Relaxed crystal structures

KLaPdO3 (C2/m), relaxed in r2SCAN+rVV10:
{"group": "C2/m", "cell": {"a": 13.396, "b": 3.977, "c": 7.357, "beta": 105.74}, "sites": [["K", "4i", 0.1418, 0, 0.0659], ["La", "4i", 0.1506, 0, 0.5851], ["Pd", "4i", 0.4938, 0, 0.7305], ["O", "4i", 0.0067, 0, 0.3005], ["O", "4i", 0.3339, 0, 0.6387], ["O", "4i", 0.3486, 0, 0.21]]}

KNbB2O6 (Cm), relaxed in r2SCAN+rVV10:
{"group": "Cm", "cell": {"a": 9.641, "b": 7.406, "c": 3.919, "beta": 102.9}, "sites": [["K", "2a", 0.63, 0, 0.5], ["Nb", "2a", 0.0335, 0, -0.0816], ["B", "4b", 0.3213, 0.1665, -0.1175], ["O", "2a", 0.0368, 0, 0.3779], ["O", "4b", 0.1909, 0.1851, -0.0482], ["O", "2a", 0.3911, 0, -0.1024], ["O", "4b", 0.3909, 0.3097, 0.7849]]}

KVWO6 (Cm), relaxed in r2SCAN+rVV10:
{"group": "Cm", "cell": {"a": 9.29, "b": 3.686, "c": 7.811, "beta": 106.75}, "sites": [["K", "2a", 0, 0, 0], ["V", "2a", 0.1756, 0, 0.6373], ["W", "2a", 0.8289, 0, 0.395], ["O", "2a", 0.0049, 0, 0.6671], ["O", "2a", 0.9986, 0, 0.3389], ["O", "2a", 0.2885, 0, 0.8378], ["O", "2a", 0.6996, 0, 0.1848], ["O", "2a", 0.3161, 0, 0.4599], ["O", "2a", 0.694, 0, 0.5696]]}

KNbMoO6 (Cm), relaxed in r2SCAN:
{"group": "Cm", "cell": {"a": 9.729, "b": 3.788, "c": 8.01, "beta": 109.26}, "sites": [["K", "2a", 0, 0, 0], ["Nb", "2a", 0.1775, 0, 0.6401], ["Mo", "2a", 0.8288, 0, 0.3987], ["O", "2a", -0.0025, 0, 0.6643], ["O", "2a", 0.9839, 0, 0.3376], ["O", "2a", 0.2955, 0, 0.8598], ["O", "2a", 0.6923, 0, 0.1983], ["O", "2a", 0.3123, 0, 0.4549], ["O", "2a", 0.6957, 0, 0.5665]]}

KB3O5 (C2), relaxed in r2SCAN+rVV10:
{"group": "C2", "cell": {"a": 5.81, "b": 7.542, "c": 4.719, "beta": 100.26}, "sites": [["K", "2b", 0, 0.61, 0.5], ["B", "2a", 0, -0.003, 0], ["B", "4c", 0.8336, 0.2844, 0.1176], ["O", "4c", 0.8597, 0.1074, 0.1616], ["O", "4c", 0.6554, 0.3778, 0.2013], ["O", "2a", 0, 0.3771, 0]]}

NaB3O5 (C2), relaxed in r2SCAN+rVV10:
{"group": "C2", "cell": {"a": 5.982, "b": 7.39, "c": 4.123, "beta": 91.13}, "sites": [["Na", "2b", 0, 0.61, 0.5], ["B", "2a", 0, -0.0032, 0], ["B", "4c", 0.8227, 0.2895, 0.1282], ["O", "4c", 0.8474, 0.1101, 0.187], ["O", "4c", 0.6333, 0.3757, 0.2148], ["O", "2a", 0, 0.3873, 0]]}

KVB2O6 (Cm), relaxed in r2SCAN:
{"group": "Cm", "cell": {"a": 9.194, "b": 7.254, "c": 3.947, "beta": 101.07}, "sites": [["K", "2a", 0.635, 0, 0.5], ["V", "2a", 0.0302, 0, 0.9823], ["B", "4b", 0.3206, 0.1678, 0.9112], ["O", "2a", 0.0327, 0, 0.3862], ["O", "4b", 0.1815, 0.1809, 0.9713], ["O", "2a", 0.3955, 0, 0.9155], ["O", "4b", 0.3925, 0.3197, 0.8287]]}

KNaTi2O5 (Cm), relaxed in r2SCAN+rVV10:
{"group": "Cm", "cell": {"a": 11.776, "b": 3.666, "c": 6.096, "beta": 95.5}, "sites": [["K", "2a", 0.404, 0, 0.625], ["Na", "2a", 0.6308, 0, 0.3955], ["Ti", "2a", 0.115, 0, 0.896], ["Ti", "2a", 0.8195, 0, 0.0749], ["O", "2a", -0.0334, 0, -0.0184], ["O", "2a", 0.0965, 0, 0.6106], ["O", "2a", 0.8231, 0, 0.3555], ["O", "2a", 0.2866, 0, -0.0254], ["O", "2a", 0.6443, 0, 0.9972]]}
